Relaxed structures: β-In0.25Ga1.75O3/β-Al0.5In0.25Ga1.25O3 on β-Ga2O3(010)

Each layer is strained to the substrate's lattice, and an alloy is one ordered cell. In a superlattice, the layers' middles were held while the interfaces relaxed.

A superlattice of the two layers (Al7Ga42In7O84), relaxed in r2SCAN:
140
Lattice="5.809 0 0 -2.9251 11.8998 0 0 0 21.59" pbc="T T T"
Ga 4.316 0.994 0.014
O 2.688 1.899 0.046
O 0.138 9.879 0.039
Ga -1.489 10.802 0.011
O 0.147 1.818 0.052
O 2.693 9.943 0.055
Al 1.309 1.782 1.549
O 1.464 3.759 1.521
O 4.351 3.943 1.519
Ga 0.038 4.942 1.515
Ga 2.916 7.19 1.514
O -1.252 7.978 1.521
O 1.317 8.122 1.53
Al 1.5 10.027 1.549
O -1.462 11.833 1.531
O 1.37 11.856 1.532
Ga 4.325 0.992 3.055
O 0.168 1.802 3.061
O 2.678 1.889 3.058
In 2.965 4.056 3.051
O 0.102 5.965 3.051
O 2.879 6.177 3.05
Ga -0.059 7.911 3.052
O 0.149 9.892 3.056
O 2.67 9.963 3.063
Ga -1.497 10.804 3.055
Al 1.295 1.771 4.582
O 1.455 3.748 4.582
O 4.354 3.93 4.582
Ga 0.035 4.939 4.582
Ga 2.918 7.194 4.582
O -1.253 7.994 4.582
O 1.321 8.135 4.582
Al 1.508 10.041 4.582
O -1.465 11.826 4.582
O 1.372 11.865 4.582
Ga 4.323 0.992 6.109
O 0.168 1.797 6.109
O 2.676 1.886 6.109
In 2.962 4.047 6.109
O 0.102 5.971 6.109
O 2.878 6.172 6.109
Ga -0.058 7.922 6.109
O 0.15 9.896 6.109
O 2.669 9.965 6.109
Ga -1.497 10.806 6.109
Al 1.305 1.774 7.619
O 1.462 3.757 7.64
O 4.352 3.948 7.637
Ga 0.04 4.944 7.641
Ga 2.918 7.19 7.642
O -1.254 7.996 7.641
O 1.319 8.13 7.637
Al 1.507 10.031 7.629
O -1.468 11.821 7.641
O 1.365 11.853 7.63
O 0.134 1.815 9.107
O 2.688 1.897 9.114
Ga 4.309 0.974 9.156
In 2.974 4.058 9.175
O 0.096 5.974 9.173
O 2.878 6.181 9.179
Ga -0.063 7.914 9.175
O 0.147 9.888 9.169
O 2.66 9.959 9.16
Ga -1.504 10.787 9.16
Ga 1.266 1.789 10.685
O 1.479 3.818 10.714
O 4.358 3.941 10.715
Ga 0.029 4.968 10.717
Ga 2.913 7.191 10.719
O -1.254 7.979 10.712
O 1.314 8.124 10.702
Al 1.496 10.026 10.683
O -1.463 11.785 10.704
O 1.373 11.865 10.702
Ga 4.301 0.974 12.241
O 0.111 1.836 12.248
O 0.137 9.876 12.202
O 2.681 9.94 12.188
Ga -1.496 10.783 12.241
O 2.696 1.906 12.253
In 2.983 4.061 12.261
O 0.086 5.975 12.261
O 2.882 6.183 12.259
Ga -0.073 7.912 12.255
O 4.293 0.008 13.81
Ga 1.283 1.79 13.798
O 1.488 3.824 13.81
O 4.356 3.956 13.811
Ga 0.036 4.966 13.808
Ga 2.921 7.173 13.81
O -1.258 7.989 13.805
O 1.299 8.07 13.801
Ga 1.53 10.021 13.789
O -1.475 11.767 13.799
Ga 4.311 0.997 15.362
O 0.124 1.846 15.362
O 2.7 1.914 15.362
In 2.986 4.071 15.362
O 0.081 5.961 15.362
O 2.885 6.185 15.362
Ga -0.082 7.893 15.362
O 0.124 9.86 15.362
O 2.716 9.916 15.362
Ga -1.484 10.798 15.362
O 4.298 0.012 16.919
Ga 1.287 1.8 16.919
O 1.492 3.829 16.919
O 4.354 3.953 16.919
Ga 0.034 4.967 16.919
Ga 2.918 7.17 16.919
O -1.256 7.969 16.919
O 1.295 8.059 16.919
Ga 1.52 10.017 16.919
O -1.466 11.781 16.919
Ga 4.309 0.997 18.476
O 0.124 1.842 18.481
O 2.696 1.91 18.479
In 2.983 4.061 18.473
O 0.082 5.967 18.472
O 2.884 6.18 18.472
Ga -0.08 7.904 18.473
O 0.128 9.865 18.477
O 2.716 9.918 18.483
Ga -1.482 10.798 18.475
O 4.3 0.022 20.036
O 1.482 3.815 20.026
O 4.357 3.94 20.024
Ga 0.03 4.965 20.021
Ga 2.921 7.173 20.02
O -1.257 7.985 20.027
O 1.301 8.074 20.035
O -1.469 11.773 20.035
Ga 1.27 1.788 20.053
Ga 1.534 10.031 20.054
In 2.974 4.057 21.569
O 0.092 5.967 21.57
O 2.881 6.177 21.567
Ga -0.069 7.909 21.573
